Relaxed structures from a DFT study of Cu substituting for Al at the Σ3 (111)[1-10] symmetric tilt grain boundary in CsCl-type NiAl

They can include metastable forms and reference structures, such as a clean host or a free molecule. Learned potentials proposed many of the starting structures, and made any amorphous part.

A periodic cell (Al63CuNi64), relaxed in r2SCAN with the first 20 atoms held:
128
Lattice="8.0999 0 0 4.05 7.0148 0 0 0 27.1272" pbc="T T T"
Al 1.012 0.585 0
Al 5.062 0.585 0
Al 3.037 4.092 0
Al 7.087 4.092 0
Ni 5.062 2.923 1.181
Ni 9.112 2.923 1.181
Ni 7.087 6.43 1.181
Ni 11.137 6.43 1.181
Al 3.037 1.754 1.759
Al 7.087 1.754 1.759
Al 5.062 5.261 1.759
Al 9.112 5.261 1.759
Al 3.037 1.754 25.368
Al 7.087 1.754 25.368
Al 5.062 5.261 25.368
Al 9.112 5.261 25.368
Ni 5.062 2.923 25.946
Ni 9.112 2.923 25.946
Ni 7.087 6.43 25.946
Ni 11.137 6.43 25.946
Ni 1.013 0.585 2.587
Ni 5.062 0.585 2.584
Ni 3.038 4.092 2.584
Ni 7.087 4.092 2.584
Al 5.065 2.924 3.524
Al 9.115 2.927 3.527
Al 7.092 6.43 3.527
Al 11.137 6.43 3.527
Ni 3.043 1.757 4.284
Ni 7.088 1.757 4.285
Ni 5.066 5.26 4.285
Ni 9.116 5.263 4.3
Al 1.016 0.587 5.108
Al 5.066 0.586 5.122
Al 3.04 4.095 5.122
Al 7.092 4.095 5.122
Ni 5.067 2.925 5.97
Ni 9.117 2.926 5.982
Ni 7.093 6.432 5.982
Ni 11.141 6.432 5.981
Al 3.046 1.759 6.781
Al 7.086 1.759 6.781
Al 5.066 5.258 6.781
Al 9.116 5.263 6.791
Ni 1.015 0.586 7.528
Ni 5.065 0.581 7.604
Ni 3.036 4.096 7.604
Ni 7.095 4.096 7.605
Al 5.067 2.925 8.45
Al 9.117 2.887 8.469
Al 7.059 6.452 8.469
Al 11.174 6.451 8.468
Ni 3.061 1.767 9.275
Ni 7.074 1.767 9.273
Ni 5.068 5.243 9.273
Ni 9.118 5.264 9.268
Cu 1.019 0.588 9.985
Al 5.069 0.585 10.042
Al 3.041 4.098 10.042
Al 7.097 4.098 10.043
Ni 5.072 2.928 10.979
Ni 9.123 2.939 10.984
Ni 7.106 6.431 10.984
Ni 11.137 6.43 10.982
Al 3.037 1.753 11.781
Al 7.109 1.753 11.779
Al 5.073 5.28 11.78
Al 9.122 5.267 11.804
Ni 1.024 0.591 12.352
Ni 5.074 0.596 12.38
Ni 3.053 4.096 12.38
Ni 7.093 4.095 12.38
Al 5.072 2.928 13.556
Al 9.121 2.925 13.557
Al 7.094 6.436 13.557
Al 11.149 6.437 13.557
Ni 1.024 0.591 14.72
Ni 5.075 0.593 14.74
Ni 3.051 4.098 14.74
Ni 7.099 4.098 14.74
Al 3.049 1.76 15.318
Al 7.099 1.76 15.318
Al 5.074 5.268 15.318
Al 9.124 5.268 15.313
Ni 5.073 2.929 16.144
Ni 9.123 2.929 16.141
Ni 7.099 6.436 16.141
Ni 11.148 6.436 16.14
Al 1.021 0.589 17.073
Al 5.071 0.589 17.083
Al 3.045 4.097 17.083
Al 7.096 4.097 17.083
Ni 9.119 5.265 17.849
Ni 3.044 1.758 17.85
Ni 7.095 1.757 17.85
Ni 5.069 5.265 17.85
Al 5.069 2.926 18.674
Al 9.118 2.926 18.673
Al 7.094 6.434 18.673
Al 11.143 6.434 18.673
Ni 1.017 0.587 19.531
Ni 5.067 0.587 19.536
Ni 3.042 4.094 19.536
Ni 7.091 4.094 19.536
Al 3.042 1.756 20.343
Al 7.093 1.756 20.343
Al 5.067 5.264 20.343
Al 9.117 5.264 20.342
Ni 5.068 2.926 21.149
Ni 9.118 2.926 21.148
Ni 7.093 6.433 21.148
Ni 11.142 6.433 21.148
Al 1.016 0.587 22.009
Al 5.067 0.587 22.011
Al 3.042 4.095 22.011
Al 7.092 4.095 22.011
Ni 3.041 1.756 22.835
Ni 7.091 1.756 22.835
Ni 5.066 5.264 22.834
Ni 9.116 5.263 22.835
Al 5.065 2.925 23.602
Al 9.115 2.924 23.602
Al 7.09 6.432 23.602
Al 11.14 6.432 23.602
Ni 1.013 0.585 24.543
Ni 5.063 0.585 24.544
Ni 3.038 4.092 24.544
Ni 7.088 4.092 24.544

A periodic cell (Al63CuNi64), relaxed in r2SCAN with the first 20 atoms held:
128
Lattice="8.0999 0 0 4.05 7.0148 0 0 0 27.1272" pbc="T T T"
Al 1.012 0.585 0
Al 5.062 0.585 0
Al 3.037 4.092 0
Al 7.087 4.092 0
Ni 5.062 2.923 1.181
Ni 9.112 2.923 1.181
Ni 7.087 6.43 1.181
Ni 11.137 6.43 1.181
Al 3.037 1.754 1.759
Al 7.087 1.754 1.759
Al 5.062 5.261 1.759
Al 9.112 5.261 1.759
Al 3.037 1.754 25.368
Al 7.087 1.754 25.368
Al 5.062 5.261 25.368
Al 9.112 5.261 25.368
Ni 5.062 2.923 25.946
Ni 9.112 2.923 25.946
Ni 7.087 6.43 25.946
Ni 11.137 6.43 25.946
Ni 1.012 0.585 2.586
Ni 5.063 0.585 2.586
Ni 3.038 4.093 2.586
Ni 7.088 4.092 2.586
Al 5.063 2.924 3.525
Al 9.116 2.923 3.525
Al 7.09 6.434 3.525
Al 11.14 6.432 3.526
Ni 3.041 1.756 4.302
Ni 7.091 1.756 4.29
Ni 5.066 5.263 4.29
Ni 9.116 5.264 4.29
Al 1.016 0.587 5.122
Al 5.067 0.587 5.123
Al 3.041 4.095 5.123
Al 7.091 4.095 5.118
Ni 5.065 2.925 5.976
Ni 9.118 2.925 5.976
Ni 7.092 6.434 5.976
Ni 11.142 6.433 5.977
Al 3.042 1.757 6.8
Al 7.092 1.756 6.786
Al 5.066 5.264 6.786
Al 9.117 5.264 6.785
Ni 1.016 0.587 7.603
Ni 5.066 0.587 7.604
Ni 3.041 4.095 7.604
Ni 7.091 4.095 7.586
Al 5.07 2.928 8.45
Al 9.115 2.928 8.449
Al 7.092 6.431 8.449
Al 11.142 6.434 8.45
Ni 3.043 1.758 9.293
Ni 7.093 1.753 9.283
Ni 5.064 5.268 9.284
Ni 9.123 5.268 9.283
Al 7.094 4.097 10.043
Al 1.036 0.599 10.054
Al 5.052 0.599 10.055
Al 3.044 4.077 10.055
Ni 5.088 2.939 10.967
Ni 9.104 2.938 10.966
Ni 7.096 6.417 10.966
Ni 11.146 6.436 10.958
Cu 3.047 1.76 11.83
Al 7.097 1.759 11.813
Al 5.072 5.268 11.813
Al 9.122 5.268 11.812
Ni 1.005 0.581 12.38
Ni 5.091 0.581 12.38
Ni 3.048 4.12 12.381
Ni 7.098 4.099 12.384
Al 5.04 2.911 13.538
Al 9.152 2.911 13.538
Al 11.147 6.436 13.545
Al 7.097 6.472 13.538
Ni 1.026 0.593 14.737
Ni 5.073 0.593 14.737
Ni 3.049 4.098 14.737
Ni 7.099 4.099 14.735
Al 3.048 1.761 15.313
Al 7.098 1.765 15.306
Al 5.077 5.266 15.306
Al 9.12 5.266 15.306
Ni 5.07 2.928 16.135
Ni 9.126 2.928 16.134
Ni 7.098 6.44 16.134
Ni 11.148 6.437 16.142
Al 1.021 0.59 17.079
Al 5.07 0.59 17.079
Al 3.046 4.097 17.079
Al 7.095 4.097 17.075
Ni 3.044 1.758 17.848
Ni 7.094 1.758 17.842
Ni 5.069 5.266 17.843
Ni 9.12 5.266 17.843
Al 5.069 2.927 18.67
Al 9.118 2.927 18.669
Al 7.094 6.434 18.669
Al 11.144 6.434 18.671
Ni 1.017 0.588 19.533
Ni 5.065 0.588 19.533
Ni 3.041 4.094 19.533
Ni 7.091 4.095 19.528
Al 3.042 1.757 20.341
Al 7.092 1.757 20.339
Al 5.067 5.264 20.339
Al 9.117 5.264 20.338
Ni 5.067 2.926 21.147
Ni 9.117 2.926 21.146
Ni 7.092 6.434 21.146
Ni 11.142 6.434 21.147
Al 1.016 0.587 22.009
Al 5.066 0.587 22.009
Al 3.041 4.095 22.009
Al 7.091 4.095 22.007
Ni 3.041 1.756 22.834
Ni 7.091 1.756 22.833
Ni 5.066 5.263 22.833
Ni 9.116 5.264 22.833
Al 5.065 2.925 23.601
Al 9.115 2.925 23.601
Al 7.09 6.432 23.601
Al 11.14 6.432 23.601
Ni 1.013 0.585 24.543
Ni 5.063 0.585 24.543
Ni 3.038 4.092 24.543
Ni 7.088 4.093 24.542

A periodic cell (Al63CuNi64), relaxed in r2SCAN with the first 20 atoms held:
128
Lattice="8.0999 0 0 4.05 7.0148 0 0 0 27.1272" pbc="T T T"
Al 1.012 0.585 0
Al 5.062 0.585 0
Al 3.037 4.092 0
Al 7.087 4.092 0
Ni 5.062 2.923 1.181
Ni 9.112 2.923 1.181
Ni 7.087 6.43 1.181
Ni 11.137 6.43 1.181
Al 3.037 1.754 1.759
Al 7.087 1.754 1.759
Al 5.062 5.261 1.759
Al 9.112 5.261 1.759
Al 3.037 1.754 25.368
Al 7.087 1.754 25.368
Al 5.062 5.261 25.368
Al 9.112 5.261 25.368
Ni 5.062 2.923 25.946
Ni 9.112 2.923 25.946
Ni 7.087 6.43 25.946
Ni 11.137 6.43 25.946
Ni 1.013 0.585 2.584
Ni 5.062 0.585 2.587
Ni 3.038 4.092 2.587
Ni 7.087 4.092 2.587
Al 5.065 2.925 3.529
Al 9.115 2.924 3.527
Al 7.089 6.432 3.527
Al 11.14 6.432 3.527
Ni 3.041 1.756 4.298
Ni 7.091 1.756 4.298
Ni 5.066 5.264 4.298
Ni 9.116 5.263 4.291
Al 1.016 0.587 5.123
Al 5.066 0.587 5.122
Al 3.041 4.094 5.122
Al 7.091 4.094 5.123
Ni 5.067 2.926 5.989
Ni 9.117 2.923 5.98
Ni 7.089 6.435 5.98
Ni 11.144 6.435 5.98
Al 3.042 1.756 6.798
Al 7.092 1.756 6.798
Al 5.067 5.264 6.798
Al 9.117 5.264 6.785
Ni 1.016 0.587 7.603
Ni 5.066 0.586 7.598
Ni 3.04 4.094 7.598
Ni 7.091 4.094 7.598
Al 5.067 2.926 8.463
Al 9.118 2.924 8.458
Al 7.091 6.434 8.458
Al 11.144 6.434 8.458
Ni 3.041 1.756 9.309
Ni 7.096 1.756 9.309
Ni 5.068 5.268 9.309
Ni 9.118 5.265 9.27
Al 1.019 0.589 10.055
Al 5.069 0.586 10.051
Al 3.042 4.098 10.051
Al 7.097 4.098 10.051
Ni 5.071 2.928 10.957
Ni 9.122 2.911 10.986
Ni 7.082 6.445 10.985
Ni 11.162 6.445 10.985
Al 9.123 5.268 11.787
Al 3.082 1.78 11.883
Al 7.062 1.78 11.883
Al 5.072 5.226 11.883
Ni 1.023 0.591 12.384
Ni 5.073 0.554 12.387
Ni 3.015 4.117 12.387
Ni 7.131 4.118 12.387
Cu 5.07 2.928 13.564
Al 9.121 2.935 13.564
Al 7.102 6.432 13.564
Al 11.14 6.432 13.564
Ni 1.023 0.591 14.743
Ni 5.073 0.554 14.74
Ni 3.015 4.117 14.74
Ni 7.131 4.118 14.74
Al 3.083 1.78 15.244
Al 7.062 1.78 15.244
Al 5.072 5.226 15.244
Al 9.123 5.268 15.34
Ni 9.122 2.911 16.142
Ni 7.082 6.445 16.142
Ni 11.162 6.445 16.142
Ni 5.072 2.928 16.17
Al 1.019 0.589 17.072
Al 5.069 0.586 17.076
Al 3.042 4.098 17.076
Al 7.097 4.098 17.076
Ni 3.041 1.756 17.818
Ni 7.096 1.756 17.818
Ni 5.068 5.268 17.819
Ni 9.118 5.265 17.857
Al 5.067 2.926 18.664
Al 9.118 2.924 18.669
Al 7.091 6.434 18.669
Al 11.144 6.434 18.669
Ni 1.016 0.587 19.524
Ni 5.066 0.586 19.529
Ni 3.04 4.094 19.529
Ni 7.091 4.094 19.529
Al 3.042 1.756 20.329
Al 7.091 1.756 20.329
Al 5.067 5.264 20.329
Al 9.117 5.264 20.342
Ni 5.067 2.926 21.139
Ni 9.117 2.923 21.147
Ni 7.089 6.435 21.147
Ni 11.144 6.434 21.147
Al 1.016 0.587 22.005
Al 5.066 0.587 22.005
Al 3.041 4.094 22.005
Al 7.091 4.094 22.005
Ni 3.041 1.756 22.829
Ni 7.091 1.756 22.829
Ni 5.066 5.264 22.829
Ni 9.116 5.263 22.836
Al 5.065 2.924 23.598
Al 9.115 2.924 23.6
Al 7.089 6.432 23.6
Al 11.141 6.432 23.6
Ni 1.013 0.585 24.543
Ni 5.063 0.585 24.54
Ni 3.038 4.092 24.54
Ni 7.087 4.092 24.54

A slab (Al63CuNi64), relaxed in r2SCAN with the first 20 atoms held:
128
Lattice="8.0999 0 0 4.05 7.0148 0 0 0 38.69" pbc="T T F"
Al 3.035 1.76 18.097
Al 7.085 1.76 18.097
Al 5.06 5.267 18.097
Al 9.11 5.267 18.097
Ni 5.06 2.929 18.69
Ni 9.11 2.929 18.69
Ni 7.085 6.436 18.69
Ni 11.135 6.436 18.69
Al 1.01 0.59 19.867
Al 5.06 0.59 19.867
Al 3.035 4.098 19.867
Al 7.085 4.098 19.867
Ni 5.06 2.929 21.057
Ni 9.11 2.929 21.057
Ni 7.085 6.436 21.057
Ni 11.135 6.436 21.057
Al 3.035 1.76 21.625
Al 7.085 1.76 21.625
Al 5.06 5.267 21.625
Al 9.11 5.267 21.625
Al 11.13 6.424 6.545
Al 4.98 2.875 6.586
Al 9.18 2.874 6.586
Al 7.08 6.513 6.586
Ni 0.982 0.566 7.374
Ni 5.077 0.566 7.374
Ni 3.03 4.112 7.374
Ni 7.079 4.086 7.373
Cu 3.03 1.75 8.037
Al 7.08 1.755 8.034
Al 5.059 5.255 8.033
Al 9.101 5.255 8.032
Ni 5.076 2.933 8.993
Ni 9.084 2.933 8.994
Ni 7.081 6.401 8.994
Ni 11.13 6.428 8.98
Al 1.025 0.595 9.768
Al 5.037 0.595 9.768
Al 3.031 4.069 9.769
Al 7.081 4.091 9.79
Ni 3.031 1.753 10.595
Ni 7.081 1.75 10.582
Ni 5.054 5.263 10.582
Ni 9.108 5.263 10.581
Al 5.06 2.925 11.437
Al 9.103 2.925 11.437
Al 7.081 6.426 11.437
Al 11.131 6.43 11.423
Ni 1.006 0.585 12.256
Ni 5.058 0.585 12.257
Ni 3.032 4.096 12.257
Ni 7.082 4.094 12.282
Al 3.032 1.754 13.074
Al 7.082 1.753 13.083
Al 5.056 5.262 13.083
Al 9.108 5.262 13.083
Ni 5.057 2.924 13.893
Ni 9.107 2.924 13.893
Ni 7.082 6.431 13.893
Ni 11.132 6.431 13.885
Al 1.007 0.586 14.745
Al 5.058 0.586 14.745
Al 3.033 4.094 14.745
Al 7.083 4.094 14.753
Ni 3.033 1.756 15.562
Ni 7.083 1.755 15.57
Ni 5.058 5.263 15.571
Ni 9.108 5.263 15.571
Al 5.057 2.925 16.343
Al 9.11 2.925 16.343
Al 7.084 6.435 16.343
Al 11.134 6.433 16.341
Ni 1.009 0.589 17.28
Ni 5.06 0.589 17.28
Ni 3.035 4.098 17.28
Ni 7.085 4.097 17.283
Ni 1.01 0.59 22.46
Ni 5.06 0.59 22.46
Ni 3.035 4.097 22.461
Ni 7.085 4.097 22.461
Al 5.06 2.926 23.397
Al 9.11 2.926 23.397
Al 7.085 6.434 23.397
Al 11.135 6.434 23.397
Ni 3.035 1.756 24.157
Ni 7.085 1.756 24.156
Ni 5.06 5.264 24.156
Ni 9.11 5.264 24.156
Al 1.01 0.587 24.991
Al 5.06 0.587 24.991
Al 3.035 4.094 24.991
Al 7.085 4.094 24.991
Ni 5.06 2.925 25.845
Ni 9.11 2.925 25.845
Ni 7.085 6.433 25.845
Ni 11.135 6.433 25.845
Al 3.035 1.755 26.653
Al 7.085 1.755 26.653
Al 5.06 5.262 26.653
Al 9.11 5.262 26.653
Ni 1.01 0.585 27.468
Ni 5.06 0.585 27.468
Ni 3.035 4.093 27.468
Ni 7.085 4.093 27.468
Al 5.06 2.924 28.331
Al 9.11 2.924 28.331
Al 7.085 6.431 28.331
Al 11.135 6.432 28.331
Ni 3.035 1.754 29.136
Ni 7.085 1.754 29.136
Ni 5.06 5.262 29.136
Ni 9.11 5.261 29.136
Al 1.01 0.585 29.916
Al 5.06 0.585 29.916
Al 3.035 4.093 29.916
Al 7.085 4.093 29.916
Ni 5.06 2.923 30.858
Ni 9.11 2.923 30.858
Ni 7.085 6.43 30.858
Ni 11.135 6.43 30.858
Al 3.035 1.754 31.673
Al 7.085 1.754 31.673
Al 5.061 5.261 31.673
Al 9.11 5.261 31.673
Ni 1.01 0.585 32.183
Ni 5.06 0.585 32.183
Ni 3.035 4.092 32.183
Ni 7.085 4.092 32.183

A slab (Al63CuNi64), relaxed in r2SCAN with the first 20 atoms held:
128
Lattice="8.0999 0 0 4.05 7.0148 0 0 0 38.69" pbc="T T F"
Al 3.035 1.76 18.097
Al 7.085 1.76 18.097
Al 5.06 5.267 18.097
Al 9.11 5.267 18.097
Ni 5.06 2.929 18.69
Ni 9.11 2.929 18.69
Ni 7.085 6.436 18.69
Ni 11.135 6.436 18.69
Al 1.01 0.59 19.867
Al 5.06 0.59 19.867
Al 3.035 4.098 19.867
Al 7.085 4.098 19.867
Ni 5.06 2.929 21.057
Ni 9.11 2.929 21.057
Ni 7.085 6.436 21.057
Ni 11.135 6.436 21.057
Al 3.035 1.76 21.625
Al 7.085 1.76 21.625
Al 5.06 5.267 21.625
Al 9.11 5.267 21.625
Al 9.104 2.94 6.531
Al 7.096 6.416 6.532
Al 11.111 6.417 6.532
Cu 5.054 2.919 6.639
Ni 5.054 0.525 7.407
Ni 1.004 0.58 7.363
Ni 2.983 4.114 7.406
Ni 7.124 4.114 7.406
Al 3.057 1.767 7.979
Al 7.051 1.767 7.979
Al 5.054 5.226 7.981
Al 9.104 5.257 8.067
Ni 5.054 2.92 9.017
Ni 9.104 2.905 8.975
Ni 7.068 6.434 8.975
Ni 11.14 6.434 8.975
Al 1.004 0.583 9.766
Al 5.055 0.577 9.795
Al 3.023 4.094 9.794
Al 7.086 4.094 9.794
Ni 3.03 1.753 10.56
Ni 7.08 1.753 10.561
Ni 5.055 5.261 10.562
Ni 9.105 5.26 10.604
Al 5.055 2.922 11.435
Al 9.105 2.92 11.428
Al 7.078 6.431 11.43
Al 11.132 6.431 11.43
Ni 1.006 0.586 12.258
Ni 5.056 0.583 12.272
Ni 3.028 4.095 12.271
Ni 7.083 4.095 12.271
Al 3.031 1.754 13.075
Al 7.081 1.754 13.075
Al 5.056 5.262 13.075
Al 9.106 5.261 13.091
Ni 5.056 2.923 13.889
Ni 9.106 2.921 13.89
Ni 7.079 6.431 13.891
Ni 11.133 6.431 13.891
Al 1.007 0.586 14.746
Al 5.057 0.586 14.749
Al 3.032 4.094 14.749
Al 7.082 4.094 14.749
Ni 3.031 1.755 15.565
Ni 7.083 1.755 15.565
Ni 5.057 5.264 15.566
Ni 9.107 5.263 15.575
Al 5.058 2.926 16.342
Al 9.108 2.924 16.343
Al 7.082 6.434 16.343
Al 11.135 6.434 16.343
Ni 1.01 0.59 17.283
Ni 5.059 0.59 17.28
Ni 3.034 4.098 17.28
Ni 7.085 4.098 17.28
Ni 1.01 0.59 22.46
Ni 5.06 0.589 22.461
Ni 3.035 4.097 22.461
Ni 7.085 4.097 22.461
Al 5.06 2.926 23.397
Al 9.11 2.926 23.397
Al 7.085 6.433 23.397
Al 11.135 6.433 23.397
Ni 3.035 1.756 24.156
Ni 7.085 1.756 24.157
Ni 5.06 5.263 24.157
Ni 9.11 5.263 24.156
Al 1.01 0.586 24.991
Al 5.06 0.586 24.991
Al 3.035 4.094 24.991
Al 7.085 4.094 24.991
Ni 5.061 2.925 25.845
Ni 9.111 2.925 25.845
Ni 7.085 6.432 25.845
Ni 11.136 6.432 25.845
Al 3.036 1.754 26.653
Al 7.086 1.754 26.653
Al 5.061 5.262 26.653
Al 9.111 5.262 26.653
Ni 1.011 0.585 27.468
Ni 5.061 0.585 27.467
Ni 3.036 4.092 27.467
Ni 7.086 4.092 27.468
Al 5.061 2.924 28.331
Al 9.111 2.924 28.331
Al 7.086 6.431 28.331
Al 11.136 6.431 28.331
Ni 3.036 1.754 29.136
Ni 7.086 1.754 29.136
Ni 5.061 5.261 29.136
Ni 9.111 5.261 29.136
Al 1.011 0.585 29.916
Al 5.061 0.585 29.916
Al 3.036 4.092 29.916
Al 7.086 4.092 29.916
Ni 5.061 2.922 30.858
Ni 9.111 2.922 30.858
Ni 7.086 6.43 30.858
Ni 11.136 6.43 30.857
Al 3.036 1.753 31.673
Al 7.086 1.753 31.673
Al 5.061 5.261 31.673
Al 9.111 5.261 31.673
Ni 1.011 0.584 32.183
Ni 5.061 0.584 32.183
Ni 3.036 4.092 32.183
Ni 7.086 4.092 32.183

A slab (Al63CuNi64), relaxed in r2SCAN with the first 20 atoms held:
128
Lattice="8.0999 0 0 4.05 7.0148 0 0 0 38.69" pbc="T T F"
Al 3.035 1.76 18.097
Al 7.085 1.76 18.097
Al 5.06 5.267 18.097
Al 9.11 5.267 18.097
Ni 5.06 2.929 18.69
Ni 9.11 2.929 18.69
Ni 7.085 6.436 18.69
Ni 11.135 6.436 18.69
Al 1.01 0.59 19.867
Al 5.06 0.59 19.867
Al 3.035 4.098 19.867
Al 7.085 4.098 19.867
Ni 5.06 2.929 21.057
Ni 9.11 2.929 21.057
Ni 7.085 6.436 21.057
Ni 11.135 6.436 21.057
Al 3.035 1.76 21.625
Al 7.085 1.76 21.625
Al 5.06 5.267 21.625
Al 9.11 5.267 21.625
Al 5.056 2.908 6.542
Al 9.105 2.918 6.544
Al 7.091 6.433 6.541
Al 11.12 6.433 6.541
Ni 1.005 0.583 7.378
Ni 5.055 0.578 7.391
Ni 3.026 4.083 7.378
Ni 7.084 4.083 7.378
Al 3.044 1.742 8.075
Al 7.067 1.742 8.076
Al 5.055 5.257 8.051
Al 9.105 5.272 8.074
Ni 5.056 2.939 8.961
Ni 9.105 2.919 8.968
Ni 7.063 6.416 8.96
Ni 11.148 6.416 8.96
Al 1.006 0.582 9.788
Cu 5.056 0.583 9.819
Al 3.033 4.092 9.788
Al 7.079 4.092 9.788
Ni 3.015 1.765 10.597
Ni 7.098 1.765 10.598
Ni 9.107 5.242 10.595
Ni 5.056 5.263 10.6
Al 5.057 2.891 11.411
Al 9.107 2.924 11.43
Al 7.112 6.448 11.41
Al 11.102 6.448 11.41
Ni 1.007 0.582 12.26
Ni 5.057 0.589 12.307
Ni 3.037 4.098 12.261
Ni 7.077 4.098 12.261
Al 3.028 1.758 13.088
Al 7.087 1.758 13.088
Al 5.057 5.263 13.077
Al 9.107 5.258 13.087
Ni 5.057 2.926 13.882
Ni 9.107 2.924 13.894
Ni 7.081 6.431 13.882
Ni 11.133 6.431 13.882
Al 1.008 0.586 14.747
Al 5.058 0.587 14.75
Al 3.033 4.095 14.747
Al 7.082 4.095 14.747
Ni 3.032 1.758 15.574
Ni 7.085 1.757 15.575
Ni 5.058 5.264 15.561
Ni 9.108 5.262 15.574
Al 5.059 2.929 16.34
Al 9.109 2.926 16.343
Al 7.082 6.433 16.34
Al 11.136 6.433 16.34
Ni 1.01 0.59 17.282
Ni 5.06 0.59 17.278
Ni 3.035 4.098 17.282
Ni 7.085 4.098 17.282
Ni 1.01 0.59 22.46
Ni 5.06 0.59 22.461
Ni 3.035 4.097 22.46
Ni 7.085 4.097 22.46
Al 5.06 2.926 23.397
Al 9.11 2.926 23.397
Al 7.085 6.434 23.397
Al 11.135 6.434 23.397
Ni 3.035 1.756 24.156
Ni 7.085 1.756 24.156
Ni 5.06 5.264 24.156
Ni 9.11 5.264 24.156
Al 1.01 0.587 24.991
Al 5.06 0.587 24.991
Al 3.035 4.094 24.991
Al 7.085 4.094 24.991
Ni 5.06 2.925 25.845
Ni 9.11 2.926 25.845
Ni 7.085 6.433 25.845
Ni 11.135 6.433 25.845
Al 3.035 1.755 26.653
Al 7.085 1.755 26.653
Al 5.06 5.262 26.653
Al 9.11 5.262 26.653
Ni 1.01 0.585 27.468
Ni 5.06 0.585 27.468
Ni 3.035 4.093 27.468
Ni 7.085 4.093 27.468
Al 5.06 2.925 28.331
Al 9.11 2.925 28.331
Al 7.085 6.432 28.331
Al 11.135 6.432 28.331
Ni 3.035 1.754 29.137
Ni 7.085 1.754 29.137
Ni 5.06 5.262 29.137
Ni 9.11 5.262 29.137
Al 1.01 0.586 29.917
Al 5.06 0.586 29.916
Al 3.035 4.093 29.917
Al 7.085 4.093 29.917
Ni 5.06 2.923 30.858
Ni 9.11 2.923 30.858
Ni 7.085 6.431 30.858
Ni 11.135 6.431 30.858
Al 3.035 1.754 31.673
Al 7.085 1.754 31.673
Al 5.06 5.261 31.673
Al 9.11 5.262 31.673
Ni 1.01 0.585 32.184
Ni 5.06 0.585 32.184
Ni 3.035 4.092 32.184
Ni 7.085 4.093 32.184

A slab (Al63CuNi64), relaxed in r2SCAN with the first 20 atoms held:
128
Lattice="8.0999 0 0 4.05 7.0148 0 0 0 38.69" pbc="T T F"
Al 3.035 1.76 18.097
Al 7.085 1.76 18.097
Al 5.06 5.267 18.097
Al 9.11 5.267 18.097
Ni 5.06 2.929 18.69
Ni 9.11 2.929 18.69
Ni 7.085 6.436 18.69
Ni 11.135 6.436 18.69
Al 1.01 0.59 19.867
Al 5.06 0.59 19.867
Al 3.035 4.098 19.867
Al 7.085 4.098 19.867
Ni 5.06 2.929 21.057
Ni 9.11 2.929 21.057
Ni 7.085 6.436 21.057
Ni 11.135 6.436 21.057
Al 3.035 1.76 21.625
Al 7.085 1.76 21.625
Al 5.06 5.267 21.625
Al 9.11 5.267 21.625
Al 5.054 2.922 6.522
Al 9.104 2.922 6.523
Al 7.08 6.429 6.523
Al 11.13 6.43 6.523
Ni 1.004 0.58 7.366
Ni 5.054 0.581 7.366
Ni 3.029 4.088 7.366
Ni 7.079 4.088 7.366
Al 3.03 1.75 8.04
Al 7.08 1.75 8.04
Al 5.055 5.258 8.04
Al 9.104 5.258 8.039
Ni 5.055 2.919 8.955
Ni 9.105 2.919 8.955
Ni 7.08 6.426 8.955
Ni 11.13 6.426 8.955
Al 1.005 0.582 9.781
Al 5.055 0.582 9.781
Al 3.03 4.09 9.781
Al 7.08 4.09 9.781
Ni 3.031 1.753 10.591
Ni 7.081 1.753 10.591
Ni 5.056 5.26 10.591
Ni 9.106 5.26 10.59
Al 5.056 2.922 11.422
Al 9.106 2.922 11.422
Al 7.081 6.429 11.422
Al 11.131 6.429 11.422
Ni 1.006 0.586 12.269
Ni 5.056 0.586 12.269
Ni 3.031 4.094 12.269
Ni 7.081 4.094 12.269
Al 3.032 1.755 13.082
Al 7.082 1.755 13.083
Al 5.057 5.262 13.083
Al 9.107 5.262 13.082
Ni 5.057 2.923 13.886
Ni 9.107 2.923 13.886
Ni 7.082 6.43 13.886
Ni 11.132 6.43 13.886
Al 1.008 0.587 14.75
Al 5.057 0.587 14.75
Al 3.033 4.094 14.75
Al 7.082 4.094 14.75
Ni 3.033 1.756 15.568
Ni 7.083 1.756 15.568
Ni 5.058 5.263 15.568
Ni 9.108 5.263 15.568
Al 5.059 2.926 16.341
Al 9.108 2.926 16.341
Al 7.083 6.433 16.341
Al 11.133 6.433 16.341
Ni 1.01 0.59 17.281
Ni 5.06 0.59 17.282
Ni 3.035 4.097 17.282
Ni 7.084 4.097 17.282
Ni 1.01 0.589 22.465
Ni 5.06 0.59 22.462
Ni 3.035 4.097 22.461
Ni 7.085 4.097 22.462
Al 5.06 2.926 23.394
Al 9.11 2.928 23.401
Al 7.087 6.432 23.401
Al 11.133 6.432 23.401
Ni 3.038 1.758 24.149
Ni 7.082 1.758 24.15
Ni 5.06 5.261 24.149
Ni 9.11 5.264 24.162
Al 1.01 0.587 24.985
Al 5.06 0.585 24.994
Al 3.033 4.096 24.993
Al 7.087 4.096 24.993
Ni 5.06 2.926 25.832
Ni 9.11 2.926 25.856
Ni 7.086 6.433 25.857
Ni 11.134 6.433 25.857
Al 3.04 1.76 26.644
Al 7.08 1.76 26.644
Al 5.06 5.258 26.643
Al 9.11 5.264 26.658
Ni 1.01 0.586 27.411
Ni 5.06 0.581 27.477
Ni 3.031 4.097 27.477
Ni 7.09 4.097 27.477
Al 5.06 2.925 28.325
Al 9.11 2.887 28.352
Al 7.052 6.453 28.352
Al 11.168 6.453 28.352
Ni 3.065 1.773 29.118
Ni 7.056 1.772 29.118
Ni 5.06 5.228 29.117
Ni 9.11 5.263 29.123
Cu 1.01 0.586 29.852
Al 5.06 0.581 29.916
Al 3.031 4.097 29.916
Al 7.09 4.096 29.916
Ni 5.06 2.925 30.854
Ni 9.11 2.927 30.856
Ni 7.088 6.431 30.857
Ni 11.133 6.431 30.857
Al 3.022 1.748 31.637
Al 7.098 1.748 31.637
Al 5.06 5.278 31.636
Al 9.11 5.263 31.665
Ni 1.01 0.587 32.167
Ni 5.06 0.598 32.179
Ni 3.045 4.089 32.179
Ni 7.076 4.089 32.179
